Relaxed surfaces of ZrPd3 (P63/mmc)

Miller indices refer to the conventional cell with roughly a = 5.6 Å, c = 9.3 Å. A slab's termination, or an adsorbate's site, needn't be the most stable one. Unless it was free, the lattice is the bulk crystal's, which may come from another functional.

A (0001) slab (12 Pd and 4 Zr atoms), relaxed in RPBE with the first 8 atoms held:
16
Lattice="5.7283 0 0 -2.8642 4.9609 0 0 0 22.0628" pbc="T T F"
Pd 2.864 0.036 6.287
Pd 1.463 2.462 6.287
Pd 4.265 2.462 6.287
Zr 0 0 6.437
Pd 0 1.678 8.604
Zr 2.864 1.654 8.604
Pd -1.411 4.122 8.604
Pd 1.411 4.122 8.604
Zr 0 0 11.021
Pd -1.431 2.481 10.968
Pd 1.431 2.481 10.968
Pd 0 4.96 10.968
Zr 0 3.307 13.191
Pd 1.412 0.815 13.298
Pd 4.316 0.815 13.298
Pd 2.864 3.33 13.298

A (0001) slab (12 Pd and 4 Zr atoms), relaxed in RPBE with the first 8 atoms held:
16
Lattice="5.7283 0 0 -2.8642 4.9609 0 0 0 22.0628" pbc="T T F"
Pd 1.41 0.814 6.293
Pd 4.318 0.814 6.293
Pd 2.864 3.333 6.293
Zr 0 3.307 6.382
Zr 0 0 8.604
Pd 2.864 0 8.604
Pd -1.432 2.48 8.604
Pd 1.432 2.48 8.604
Pd 0 1.679 10.943
Pd -1.41 4.121 10.943
Pd 1.41 4.121 10.943
Zr 2.864 1.654 11.126
Zr 0 0 13.107
Pd 2.864 0.021 13.337
Pd 1.451 2.47 13.337
Pd 4.278 2.47 13.337

A (0001) slab with H added as an adsorbate (1 H, 12 Pd and 4 Zr atoms), relaxed in RPBE with the first 8 atoms held:
17
Lattice="5.7283 0 0 -2.8642 4.9609 0 0 0 22.0628" pbc="T T F"
Pd 2.864 0.036 6.287
Pd 1.463 2.462 6.287
Pd 4.265 2.462 6.287
Zr 0 0 6.437
Pd 0 1.678 8.604
Zr 2.864 1.654 8.604
Pd -1.411 4.122 8.604
Pd 1.411 4.122 8.604
Zr 0 0 10.978
Pd -1.431 2.481 10.984
Pd 1.431 2.481 10.984
Pd 0 4.96 10.984
Zr 0 3.307 13.161
Pd 1.418 0.819 13.328
Pd 4.31 0.819 13.328
Pd 2.864 3.324 13.328
H 0 0 14.218

A (0001) slab with H added as an adsorbate (1 H, 12 Pd and 4 Zr atoms), relaxed in RPBE with the first 8 atoms held:
17
Lattice="5.7283 0 0 -2.8642 4.9609 0 0 0 22.0628" pbc="T T F"
Pd 2.864 0.036 6.287
Pd 1.463 2.462 6.287
Pd 4.265 2.462 6.287
Zr 0 0 6.437
Pd 0 1.678 8.604
Zr 2.864 1.654 8.604
Pd -1.411 4.122 8.604
Pd 1.411 4.122 8.604
Zr 5.717 0.007 10.979
Pd -1.433 2.489 10.975
Pd 1.434 2.479 11.001
Pd -0.008 4.957 10.975
Zr -0.016 3.316 13.188
Pd 1.401 0.846 13.319
Pd 4.293 0.829 13.275
Pd 2.832 3.324 13.319
H -1.855 4.379 14.336

A (0001) slab with CO added as an adsorbate (1 C, 1 O, 12 Pd and 4 Zr atoms), relaxed in RPBE with the first 8 atoms held:
18
Lattice="5.7283 0 0 -2.8642 4.9609 0 0 0 22.0628" pbc="T T F"
Pd 1.41 0.814 6.293
Pd 4.318 0.814 6.293
Pd 2.864 3.333 6.293
Zr 0 3.307 6.382
Zr 0 0 8.604
Pd 2.864 0 8.604
Pd -1.432 2.48 8.604
Pd 1.432 2.48 8.604
Pd 0.002 1.682 10.952
Pd -1.406 4.127 10.954
Pd 1.41 4.128 10.953
Zr 2.866 1.672 11.061
Zr 0.001 0.089 13.203
Pd 2.866 0.104 13.264
Pd -1.447 2.585 13.356
Pd 1.452 2.586 13.356
C -0.004 1.773 14.894
O -0.004 2.222 15.984

A (0001) slab with CO added as an adsorbate (1 C, 1 O, 12 Pd and 4 Zr atoms), relaxed in RPBE with the first 8 atoms held:
18
Lattice="5.7283 0 0 -2.8642 4.9609 0 0 0 22.0628" pbc="T T F"
Pd 2.864 0.036 6.287
Pd 1.463 2.462 6.287
Pd 4.265 2.462 6.287
Zr 0 0 6.437
Pd 0 1.678 8.604
Zr 2.864 1.654 8.604
Pd -1.411 4.122 8.604
Pd 1.411 4.122 8.604
Zr 0.002 0.001 10.967
Pd 1.432 2.469 10.979
Pd 4.301 2.468 10.978
Pd 0.001 4.947 10.983
Pd 2.868 3.396 13.236
Pd 1.415 0.915 13.338
Pd 4.32 0.917 13.339
Zr 0.002 3.405 13.288
C 2.869 0.161 14.909
O 2.865 0.664 15.975

A (0001) slab with CO added as an adsorbate (1 C, 1 O, 12 Pd and 4 Zr atoms), relaxed in RPBE with the first 8 atoms held:
18
Lattice="5.7283 0 0 -2.8642 4.9609 0 0 0 22.0628" pbc="T T F"
Pd 1.41 0.814 6.293
Pd 4.318 0.814 6.293
Pd 2.864 3.333 6.293
Zr 0 3.307 6.382
Zr 0 0 8.604
Pd 2.864 0 8.604
Pd -1.432 2.48 8.604
Pd 1.432 2.48 8.604
Pd -1.425 4.129 10.936
Pd -0.003 1.694 10.976
Pd 1.395 4.115 10.975
Zr 2.853 1.659 11.082
Zr 5.693 0.019 13.117
Pd 2.787 0.06 13.306
Pd 4.204 2.514 13.306
Pd 1.32 2.543 13.498
C 0.98 2.735 15.4
O 0.926 2.762 16.555
